Relaxed structures from a DFT study of Mg on Ga's site at the threading screw (c-type) dislocation in GaN (P63mc)

They can include metastable forms and reference structures, such as a clean host or a free molecule. Learned potentials proposed many of the starting structures, and made any amorphous part.

The defect in the dipole's cell (Ga335MgN336, net moment 1 μB), relaxed in r2SCAN:
672
Lattice="17.5781 -19.2567 2.5678 20.6375 19.2567 -2.5087 0 0 10.3674" pbc="T T T"
N 15.383 13.291 -1.38
N 16.968 10.531 -1.333
N 23.312 10.565 -1.305
N 24.894 13.331 -1.294
N 20.139 10.552 -1.241
N 18.546 13.311 -1.183
N 21.72 13.325 -1.16
N 23.289 16.095 -0.991
Ga 13.75 8.694 -0.912
Ga 26.52 8.732 -0.895
N 20.113 16.084 -0.943
Ga 15.348 11.443 -0.791
Ga 15.345 5.946 -0.656
Ga 24.923 5.99 -0.678
Ga 16.943 8.698 -0.68
Ga 23.329 8.728 -0.669
Ga 24.924 11.478 -0.735
Ga 20.137 8.715 -0.597
Ga 18.537 11.456 -0.614
Ga 21.731 11.47 -0.597
Ga 16.935 14.203 -0.562
Ga 18.543 5.96 -0.508
Ga 21.735 5.976 -0.513
Ga 20.126 14.212 -0.456
Ga 23.32 14.223 -0.51
N 4.248 3.24 -0.252
Ga 16.955 3.211 -0.327
Ga 20.146 3.222 -0.278
Ga 23.328 3.241 -0.342
Ga 18.516 16.955 -0.234
Ga 21.702 16.965 -0.223
Ga 12.199 0.461 0.019
Ga 15.388 0.466 -0.009
Ga 18.574 0.469 0.004
Ga 21.75 0.483 0.013
Ga 24.897 0.521 -0.015
N 32.844 3.216 -0.009
N 7.494 3.229 0.058
N 9.263 0.387 0.233
Ga 2.632 2.288 0.231
Ga 23.392 -2.261 0.387
Ga 5.827 2.286 0.352
Ga 34.47 2.26 0.386
N 28.265 -3.172 0.504
Ga 13.827 -2.283 0.479
N 29.672 3.264 0.54
N 9.051 5.948 0.504
N 31.245 5.988 0.458
Ga 26.585 -2.23 0.641
Ga 31.275 2.3 0.655
N 10.619 8.701 0.7
N 29.656 8.737 0.724
Ga 24.985 -5.011 0.792
N 8.947 -3.143 0.772
N 10.739 3.212 0.808
Ga 32.874 5.027 0.835
N 7.429 -5.921 0.914
Ga 12.244 -5.021 0.903
Ga 10.634 -2.243 0.935
Ga 9.05 2.384 0.872
Ga 7.393 5.03 0.873
N 28.068 5.969 0.917
N 12.221 5.942 0.974
N 13.792 8.694 1.044
Ga 10.65 -7.767 1.133
Ga 26.567 -7.785 1.088
N 26.484 8.737 1.06
Ga 28.152 -5.006 1.204
N 31.394 -3.189 1.169
Ga 8.984 7.776 1.153
N 15.392 11.435 1.162
N 24.897 11.5 1.22
N 5.811 -3.162 1.313
N 26.453 3.208 1.329
Ga 29.724 5.023 1.278
N 15.372 5.918 1.301
N 24.894 5.974 1.275
N 16.964 8.684 1.274
N 23.309 8.728 1.285
N 18.552 11.464 1.34
Ga 9.062 -4.982 1.358
N 13.8 3.135 1.438
Ga 10.582 5.022 1.392
N 18.552 5.931 1.447
N 21.728 5.949 1.441
N 20.137 8.707 1.357
N 21.723 11.483 1.357
N 16.974 14.223 1.392
N 23.306 14.254 1.445
Ga 7.476 -7.768 1.491
Ga 29.738 -7.797 1.456
N 34.519 -3.175 1.53
Ga 12.163 7.783 1.541
Ga 28.114 7.802 1.531
N 20.135 14.237 1.498
Ga 29.757 -2.256 1.586
N 16.972 3.164 1.63
N 23.323 3.18 1.612
Ga 31.333 -5.055 1.703
N 7.161 -0.37 1.661
N 28.323 0.287 1.689
N 20.152 3.177 1.677
Ga 13.756 10.531 1.654
Ga 26.522 10.568 1.709
N 18.543 16.993 1.72
N 21.71 17.002 1.731
Ga 5.875 -5.029 1.781
N 4.161 -0.389 1.805
Mg 28.204 2.344 1.828
Ga 26.516 5.048 1.804
Ga 15.347 7.779 1.843
Ga 24.927 7.817 1.844
Ga 7.395 -2.252 1.886
N 1.018 -0.409 1.854
N 32.872 -0.388 1.881
N 36.061 -0.413 1.925
N 15.416 0.393 1.947
N 24.999 0.41 1.946
Ga 13.752 5.025 1.869
Ga 16.952 10.521 1.898
Ga 23.332 10.563 1.925
Ga 15.372 13.247 1.853
Ga 24.928 13.32 1.934
N 12.252 0.289 1.974
N 18.593 0.416 1.96
N 21.783 0.422 1.969
Ga 18.546 7.787 1.998
Ga 21.739 7.804 1.999
Ga 20.14 10.546 1.989
Ga 18.543 13.285 2.047
N 29.573 -0.339 2.053
Ga 12.23 2.218 2.054
Ga 16.951 5.039 2.098
Ga 23.34 5.058 2.077
Ga 21.732 13.303 2.07
N 18.611 -16.023 2.249
Ga 4.247 -2.279 2.186
Ga 32.907 -2.304 2.173
N 2.617 2.351 2.187
Ga 20.147 5.049 2.161
Ga 23.32 16.058 2.236
N 15.404 -16.031 2.302
N 17.019 -2.337 2.276
N 20.212 -2.327 2.261
N 23.418 -2.324 2.345
Ga 8.804 0.343 2.308
Ga 15.382 2.286 2.317
Ga 24.965 2.33 2.261
N 34.439 2.337 2.345
N 5.803 2.38 2.302
Ga 20.126 16.041 2.285
N 13.838 -2.361 2.431
Ga 18.565 2.298 2.396
Ga 21.754 2.308 2.392
N 17.002 -13.289 2.498
N 20.212 -13.285 2.509
N 18.615 -5.071 2.483
N 21.814 -5.063 2.536
N 13.795 -13.288 2.643
N 18.609 -10.548 2.603
N 17.012 -7.812 2.626
N 20.214 -7.806 2.616
N 15.42 -5.079 2.581
N 26.653 -2.35 2.615
Ga 2.598 0.462 2.589
Ga 5.715 0.474 2.583
N 31.213 2.403 2.635
N 23.425 -13.29 2.691
N 15.404 -10.551 2.677
N 21.815 -10.546 2.684
N 25.012 -5.052 2.747
Ga 17.009 -0.454 2.698
Ga 20.19 -0.445 2.701
Ga 23.387 -0.429 2.725
Ga 26.609 -0.423 2.745
Ga 34.476 0.438 2.693
Ga 31.35 0.527 2.688
Ga 37.651 0.452 2.668
Ga 17.018 -16.975 2.801
N 13.814 -7.812 2.789
N 23.414 -7.801 2.758
Ga 13.847 -0.46 2.751
N 8.963 2.27 2.828
N 7.421 5.06 2.827
N 32.841 5.072 2.792
N 25.016 -10.552 2.919
N 12.204 -10.529 2.899
N 12.232 -5.089 2.856
N 10.679 -2.42 2.895
N 26.602 -7.801 3.044
Ga 18.619 -3.201 2.977
Ga 21.807 -3.188 3.016
Ga 4.201 3.212 2.975
Ga 15.418 -14.228 3.119
Ga 18.607 -14.221 3.057
Ga 21.792 -14.221 3.146
N 10.609 -7.768 3.091
Ga 15.446 -3.21 3.064
Ga 10.718 -0.534 3.105
N 9.031 7.766 3.111
Ga 17.015 -11.471 3.232
Ga 20.201 -11.466 3.238
Ga 17.029 -5.961 3.201
Ga 20.21 -5.951 3.182
N 28.202 -5.07 3.162
Ga 25.003 -3.167 3.197
Ga 32.858 3.193 3.216
Ga 15.43 -8.719 3.336
Ga 18.614 -8.712 3.254
Ga 21.797 -8.707 3.324
Ga 23.391 -5.943 3.315
N 9.009 -4.989 3.319
Ga 7.376 3.179 3.271
N 29.616 5.006 3.256
Ga 13.827 -11.467 3.378
Ga 23.383 -11.469 3.403
N 29.786 -7.804 3.413
N 7.432 -7.75 3.449
Ga 13.854 -5.972 3.379
Ga 12.303 -3.239 3.361
N 10.626 4.97 3.354
Ga 24.973 -8.714 3.542
N 29.931 -2.513 3.52
N 12.203 7.751 3.499
N 28.064 7.795 3.489
Ga 12.24 -8.7 3.562
Ga 26.554 -5.956 3.616
N 13.789 10.527 3.61
Ga 10.653 -11.456 3.668
Ga 10.655 -5.932 3.721
N 31.419 -5.099 3.652
N 5.843 -4.978 3.739
Ga 28.183 -3.244 3.733
Ga 8.978 5.923 3.728
Ga 31.274 5.934 3.679
N 26.486 10.566 3.665
N 7.427 -2.17 3.845
N 13.796 4.985 3.827
N 26.455 5.028 3.768
N 15.376 7.762 3.798
N 24.894 7.803 3.799
N 15.375 13.301 3.805
Ga 9.062 -8.692 3.892
Ga 28.149 -8.718 3.877
N 27.931 2.174 3.867
Ga 29.568 3.194 3.913
Ga 10.571 8.696 3.928
N 16.965 10.534 3.851
N 20.137 10.553 3.943
N 23.311 10.564 3.879
N 24.893 13.331 3.89
Ga 29.748 -5.976 4.048
Ga 9.079 -3.164 3.977
N 12.241 2.176 3.999
Ga 10.565 3.136 4
N 23.302 5.038 4.032
N 18.552 7.779 3.951
N 21.724 7.795 3.952
Ga 29.698 8.718 3.951
N 18.542 13.314 4.001
N 21.719 13.325 4.025
Ga 7.477 -5.928 4.141
N 32.98 -2.274 4.121
N 4.252 -2.232 4.142
N 16.966 5.011 4.052
N 20.138 5.026 4.114
Ga 28.092 5.969 4.139
Ga 29.729 -0.726 4.158
N 24.859 2.273 4.223
Ga 12.153 5.929 4.201
N 20.11 16.085 4.241
N 23.288 16.094 4.193
N 15.383 2.246 4.271
N 18.557 2.263 4.35
N 21.722 2.272 4.346
Ga 13.749 8.695 4.272
Ga 26.519 8.728 4.288
Ga 31.393 -3.322 4.427
Ga 15.345 11.449 4.392
Ga 24.924 11.477 4.448
Ga 5.894 -3.175 4.537
N 2.641 0.501 4.542
N 5.846 0.535 4.516
Ga 15.344 5.947 4.527
Ga 24.921 5.982 4.5
Ga 16.941 8.7 4.504
Ga 23.329 8.727 4.514
N 34.488 0.478 4.648
N 37.667 0.49 4.622
Ga 26.496 3.228 4.564
Ga 20.135 8.716 4.587
Ga 18.535 11.458 4.57
Ga 21.73 11.47 4.587
Ga 16.931 14.207 4.622
N 13.777 -0.509 4.707
N 16.979 -0.491 4.653
N 20.16 -0.484 4.655
N 23.315 -0.483 4.679
N 26.403 -0.494 4.714
N 31.301 0.407 4.662
Ga 13.743 3.198 4.661
Ga 18.541 5.962 4.675
Ga 21.733 5.977 4.669
Ga 20.125 14.212 4.728
Ga 23.32 14.222 4.674
N 17.003 -16.918 4.758
Ga 34.523 -3.233 4.757
Ga 23.321 3.241 4.832
N 18.602 -3.227 4.932
Ga 7.505 -0.403 4.9
Ga 28.004 0.507 4.936
N 4.247 3.24 4.932
Ga 16.953 3.211 4.857
Ga 20.142 3.224 4.905
N 18.602 -14.175 5.011
N 15.394 -3.232 5.021
N 21.807 -3.224 4.972
Ga 4.255 -0.449 5.038
Ga 18.512 16.956 4.95
Ga 21.701 16.965 4.961
N 15.401 -14.183 5.075
N 21.8 -14.167 5.1
N 20.214 -5.964 5.137
Ga 1.053 -0.461 5.083
Ga 32.889 -0.506 5.09
N 10.464 -0.406 5.086
N 17.005 -11.443 5.186
N 20.208 -11.438 5.191
N 18.61 -8.704 5.207
N 17.007 -5.967 5.155
N 25.015 -3.222 5.158
Ga 36.082 -0.476 5.152
Ga 12.198 0.461 5.203
Ga 15.386 0.466 5.175
Ga 18.569 0.469 5.187
Ga 21.74 0.482 5.194
Ga 24.881 0.514 5.163
N 7.494 3.229 5.242
N 32.81 3.213 5.177
N 13.801 -11.445 5.333
N 15.404 -8.706 5.29
N 21.816 -8.705 5.278
N 13.796 -5.963 5.336
N 23.421 -5.965 5.272
N 12.167 -3.205 5.324
N 23.41 -11.449 5.358
N 9.263 0.387 5.417
Ga 2.631 2.288 5.414
Ga 15.412 -16.061 5.529
Ga 18.599 -16.05 5.477
N 12.197 -8.702 5.519
N 25.016 -8.719 5.499
Ga 17.009 -2.284 5.506
Ga 20.196 -2.279 5.489
Ga 5.827 2.286 5.536
N 10.602 -11.468 5.625
N 26.618 -5.961 5.576
Ga 23.381 -2.263 5.568
Ga 34.458 2.261 5.563
N 31.228 5.971 5.636
Ga 17.008 -13.303 5.727
Ga 20.192 -13.296 5.737
N 10.59 -5.933 5.68
Ga 18.612 -5.035 5.713
N 28.236 -3.178 5.694
Ga 13.826 -2.284 5.663
N 9.051 5.949 5.688
Ga 18.606 -10.545 5.833
N 9.018 -8.698 5.849
N 28.197 -8.73 5.834
Ga 20.204 -7.787 5.846
Ga 15.426 -5.038 5.811
Ga 21.798 -5.029 5.764
Ga 26.552 -2.236 5.806
Ga 31.259 2.248 5.822
N 29.584 3.218 5.848
Ga 13.824 -13.305 5.87
Ga 23.376 -13.303 5.918
Ga 15.421 -10.548 5.907
Ga 21.792 -10.543 5.913
Ga 17.018 -7.792 5.857
N 10.619 8.703 5.884
N 29.653 8.734 5.907
Ga 13.831 -7.792 6.019
Ga 23.39 -7.786 5.987
N 29.788 -5.956 6.005
Ga 24.977 -5.018 5.976
N 8.947 -3.144 5.956
N 10.738 3.213 5.992
Ga 32.866 5.022 6.02
Ga 24.977 -10.555 6.147
Ga 12.233 -10.548 6.126
N 7.428 -5.923 6.098
Ga 12.243 -5.023 6.087
Ga 10.633 -2.243 6.119
Ga 9.05 2.384 6.056
Ga 7.393 5.03 6.057
N 28.053 5.972 6.093
N 12.221 5.943 6.158
N 13.792 8.695 6.228
N 26.481 8.736 6.244
Ga 10.648 -7.77 6.317
Ga 26.565 -7.787 6.271
Ga 8.984 7.777 6.337
N 15.389 11.439 6.345
Ga 28.144 -5.009 6.384
N 31.36 -3.161 6.363
N 24.897 11.499 6.403
Ga 9.062 -4.984 6.542
N 5.811 -3.162 6.497
N 26.479 3.182 6.53
Ga 29.707 5.047 6.475
N 15.371 5.919 6.484
N 24.896 5.96 6.456
N 16.963 8.686 6.458
N 20.137 8.707 6.54
N 23.31 8.724 6.468
N 18.551 11.465 6.523
N 21.723 11.482 6.541
Ga 29.737 -7.795 6.639
N 13.8 3.136 6.622
Ga 10.582 5.022 6.576
N 18.551 5.932 6.63
N 21.728 5.949 6.625
N 16.972 14.225 6.575
N 23.306 14.254 6.629
Ga 7.476 -7.77 6.675
N 34.51 -3.17 6.714
Ga 29.704 -2.209 6.738
Ga 12.162 7.784 6.724
Ga 28.11 7.806 6.717
N 20.134 14.238 6.681
N 7.161 -0.37 6.845
N 16.972 3.164 6.814
N 23.327 3.185 6.791
Ga 13.755 10.532 6.838
Ga 31.32 -5.041 6.884
N 28.213 0.375 6.917
N 20.152 3.178 6.861
Ga 26.521 10.568 6.894
N 18.54 16.993 6.904
N 21.708 17.002 6.915
Ga 5.875 -5.03 6.965
N 1.018 -0.409 7.038
N 4.161 -0.39 6.989
Ga 28.114 2.317 7.017
Ga 26.522 5.062 6.991
Ga 15.347 7.779 7.026
Ga 24.928 7.813 7.026
Ga 15.369 13.251 7.035
Ga 7.395 -2.252 7.07
N 32.866 -0.377 7.066
N 36.06 -0.413 7.111
N 15.415 0.394 7.131
N 18.59 0.417 7.143
N 24.967 0.416 7.13
Ga 13.751 5.025 7.053
Ga 16.951 10.524 7.081
Ga 23.332 10.561 7.108
Ga 24.927 13.32 7.117
N 12.251 0.289 7.158
N 21.774 0.424 7.153
Ga 12.23 2.218 7.238
Ga 18.545 7.789 7.182
Ga 21.738 7.805 7.183
Ga 20.139 10.546 7.173
Ga 18.541 13.286 7.23
N 29.47 -0.278 7.299
Ga 16.95 5.04 7.282
Ga 20.146 5.05 7.345
Ga 23.336 5.06 7.264
Ga 21.732 13.303 7.253
N 18.609 -16.023 7.433
Ga 4.246 -2.279 7.37
N 20.21 -2.327 7.445
Ga 32.896 -2.295 7.352
N 2.619 2.351 7.37
Ga 23.319 16.058 7.42
N 15.396 -16.031 7.486
N 17.018 -2.337 7.46
N 23.413 -2.322 7.528
Ga 8.804 0.342 7.492
Ga 15.381 2.286 7.501
Ga 24.934 2.319 7.462
N 34.449 2.34 7.523
N 5.804 2.38 7.485
Ga 20.124 16.042 7.468
N 13.837 -2.362 7.615
Ga 18.564 2.299 7.58
Ga 21.752 2.31 7.576
N 16.999 -13.29 7.682
N 20.211 -13.284 7.692
N 18.615 -5.071 7.667
N 21.814 -5.063 7.72
N 13.788 -13.292 7.828
N 18.608 -10.549 7.787
N 17.011 -7.813 7.81
N 20.213 -7.807 7.8
N 15.419 -5.08 7.764
N 26.642 -2.328 7.792
Ga 2.598 0.462 7.772
Ga 5.715 0.474 7.767
N 31.25 2.415 7.811
N 23.424 -13.289 7.875
N 15.402 -10.553 7.861
N 21.815 -10.545 7.868
N 23.415 -7.799 7.943
N 25.012 -5.047 7.933
Ga 13.847 -0.46 7.935
Ga 17.007 -0.454 7.882
Ga 20.185 -0.445 7.885
Ga 23.37 -0.43 7.91
Ga 26.561 -0.412 7.923
Ga 34.478 0.442 7.877
Ga 31.361 0.545 7.874
Ga 37.652 0.452 7.852
Ga 17.014 -16.974 7.984
N 13.812 -7.815 7.972
N 12.232 -5.09 8.039
N 8.963 2.269 8.012
N 7.421 5.06 8.01
N 32.847 5.082 7.976
N 25.016 -10.551 8.103
N 12.199 -10.535 8.082
N 10.679 -2.421 8.079
Ga 18.605 -14.221 8.24
N 26.602 -7.798 8.228
Ga 15.445 -3.21 8.248
Ga 18.618 -3.201 8.16
Ga 21.804 -3.189 8.199
Ga 4.202 3.212 8.158
Ga 15.414 -14.227 8.303
Ga 21.792 -14.22 8.33
N 10.608 -7.769 8.274
N 28.201 -5.062 8.344
Ga 10.717 -0.535 8.288
N 9.031 7.766 8.295
Ga 17.014 -11.472 8.416
Ga 20.201 -11.465 8.422
Ga 18.613 -8.713 8.438
Ga 17.028 -5.961 8.384
Ga 20.209 -5.951 8.366
Ga 25 -3.163 8.38
Ga 32.889 3.205 8.4
N 29.635 5.068 8.417
Ga 15.429 -8.72 8.52
Ga 21.797 -8.706 8.507
Ga 23.391 -5.941 8.499
N 9.009 -4.99 8.502
Ga 12.302 -3.24 8.544
Ga 7.377 3.179 8.454
N 10.627 4.97 8.538
Ga 13.825 -11.47 8.561
Ga 23.383 -11.468 8.587
N 7.431 -7.752 8.632
N 29.784 -7.801 8.596
Ga 13.853 -5.973 8.562
Ga 12.238 -8.703 8.745
Ga 24.974 -8.712 8.726
N 29.919 -2.475 8.7
N 12.204 7.75 8.682
N 28.066 7.804 8.673
Ga 10.649 -11.462 8.849
Ga 26.554 -5.953 8.8
N 31.411 -5.089 8.832
N 13.791 10.525 8.794
N 26.486 10.569 8.849
Ga 10.654 -5.933 8.904
N 5.842 -4.978 8.923
Ga 28.175 -3.239 8.909
N 26.464 5.047 8.944
Ga 8.979 5.924 8.912
Ga 31.29 5.96 8.87
N 7.427 -2.171 9.028
N 27.976 2.27 8.978
Ga 29.672 3.247 9.018
N 13.796 4.984 9.011
N 15.377 7.761 8.982
N 24.895 7.806 8.98
Ga 9.061 -8.693 9.076
Ga 28.148 -8.717 9.06
N 18.554 7.777 9.135
N 21.725 7.794 9.136
Ga 10.572 8.696 9.111
Ga 29.701 8.725 9.134
Ga 29.745 -5.974 9.233
Ga 9.078 -3.164 9.16
N 12.242 2.176 9.182
Ga 10.565 3.136 9.184
N 16.968 5.01 9.236
N 23.308 5.038 9.217
Ga 7.476 -5.929 9.325
N 32.976 -2.268 9.3
N 4.251 -2.232 9.326
Ga 29.741 -0.706 9.325
N 20.141 5.025 9.298
Ga 28.106 5.979 9.331
N 24.874 2.277 9.405
Ga 12.154 5.929 9.385
N 15.384 2.246 9.454
N 18.56 2.263 9.533
N 21.73 2.273 9.529
Ga 31.39 -3.316 9.604
Ga 5.894 -3.175 9.721
N 2.639 0.501 9.725
N 5.846 0.535 9.699
N 16.982 -0.491 9.837
N 20.168 -0.483 9.84
N 31.271 0.401 9.843
N 34.475 0.479 9.831
N 37.663 0.49 9.806
Ga 13.744 3.197 9.845
Ga 26.495 3.269 9.774
N 17.006 -16.918 9.941
Ga 34.519 -3.231 9.94
N 13.779 -0.508 9.891
N 23.334 -0.479 9.865
N 26.461 -0.451 9.889
N 18.605 -3.226 10.116
Ga 7.505 -0.403 10.083
Ga 28.002 0.619 10.123
N 18.604 -14.175 10.195
N 15.396 -3.231 10.204
N 21.815 -3.22 10.157
Ga 4.254 -0.449 10.222
N 15.404 -14.181 10.258
N 21.801 -14.166 10.283
N 17.009 -5.966 10.339
N 20.217 -5.962 10.32
N 25.038 -3.204 10.342
Ga 1.051 -0.461 10.266
Ga 32.879 -0.512 10.284
Ga 36.076 -0.476 10.335
N 10.465 -0.405 10.269
N 17.007 -11.442 10.37
N 20.209 -11.437 10.375
N 18.612 -8.702 10.391
N 13.805 -11.44 10.516
N 23.411 -11.449 10.541
N 15.406 -8.703 10.474
N 21.818 -8.702 10.462
N 13.798 -5.96 10.519
N 23.427 -5.958 10.456
N 12.168 -3.204 10.508
Ga 15.42 -16.059 10.712
Ga 18.602 -16.05 10.66
N 12.201 -8.696 10.701
N 25.018 -8.717 10.683
Ga 17.011 -2.284 10.689
Ga 20.201 -2.278 10.673
N 10.61 -11.451 10.805
N 26.624 -5.956 10.759
Ga 17.011 -13.302 10.911
Ga 20.194 -13.295 10.921
N 10.591 -5.931 10.864
Ga 18.614 -5.034 10.897
Ga 21.802 -5.026 10.949
Ga 18.607 -10.544 11.017
N 9.02 -8.693 11.032
N 28.198 -8.73 11.018
Ga 17.02 -7.79 11.041
Ga 20.206 -7.786 11.03
Ga 15.428 -5.037 10.995
Ga 13.832 -13.298 11.054
Ga 23.376 -13.302 11.101
Ga 15.424 -10.545 11.091
Ga 21.794 -10.541 11.097
Ga 13.834 -7.788 11.203
Ga 23.392 -7.783 11.171
N 29.793 -5.959 11.19
Ga 24.978 -10.554 11.331
Ga 12.239 -10.538 11.31
